Relaxed structures: HfSSe on PtS2

In the stack, the two sheets are strained by up to about 3% to share a cell.

The stack (Hf12Pt13S38Se12), relaxed in r2SCAN+rVV10:
75
Lattice="12.7467 0 0 6.3734 11.039 0 0 0 22.8772" pbc="T T F"
S 7.353 0.283 7.004
S 3.922 1.133 7.004
S 13.238 1.981 7.003
S 9.805 2.83 7.004
S 6.374 3.68 7.001
S 2.942 4.53 7.004
S 12.257 5.378 7.005
S 8.826 6.226 7.004
S 5.393 7.076 7.005
S 14.707 7.926 7.005
S 11.276 8.774 7.005
S 7.844 9.623 7.003
S 17.158 10.473 7.003
Pt 0 0 8.244
Pt 9.315 0.849 8.246
Pt 5.883 1.699 8.247
Pt 2.451 2.548 8.246
Pt 11.767 3.397 8.247
Pt 8.335 4.246 8.247
Pt 4.903 5.095 8.247
Pt 14.217 5.944 8.248
Pt 10.787 6.793 8.247
Pt 7.354 7.642 8.244
Pt 16.668 8.491 8.246
Pt 13.237 9.34 8.248
Pt 9.805 10.19 8.245
S 1.958 0.569 9.48
S 11.272 1.412 9.483
S 7.843 2.264 9.491
S 4.413 3.115 9.49
S 13.725 3.962 9.489
S 10.295 4.812 9.489
S 6.868 5.659 9.487
S 16.181 6.507 9.488
S 12.748 7.361 9.491
S 9.317 8.212 9.483
S 5.885 9.055 9.478
S 15.198 9.904 9.488
S 11.767 10.76 9.488
Se 2.437 0.168 12.888
Se 8.807 0.174 12.88
Se 5.623 2.009 12.877
Se 11.998 2.013 12.884
Se 2.437 3.85 12.879
Se 8.807 3.85 12.877
Se 5.617 5.69 12.881
Se 11.994 5.689 12.877
Se 8.806 7.526 12.885
Se 15.179 7.531 12.879
Se 5.619 9.371 12.89
Se 11.995 9.367 12.879
Hf 0.31 0.17 14.49
Hf 6.683 0.17 14.491
Hf 3.497 2.01 14.491
Hf 9.87 2.009 14.491
Hf 6.684 3.85 14.49
Hf 13.057 3.849 14.492
Hf 3.497 5.69 14.491
Hf 9.87 5.689 14.491
Hf 6.683 7.529 14.49
Hf 13.057 7.529 14.492
Hf 9.87 9.369 14.491
Hf 16.243 9.37 14.491
S 4.56 0.169 15.882
S 10.932 0.171 15.882
S 1.373 2.011 15.881
S 7.745 2.011 15.881
S 4.559 3.85 15.881
S 10.932 3.851 15.881
S 7.745 5.688 15.882
S 14.119 5.689 15.881
S 4.558 7.529 15.881
S 10.932 7.53 15.881
S 7.746 9.369 15.881
S 14.119 9.37 15.881
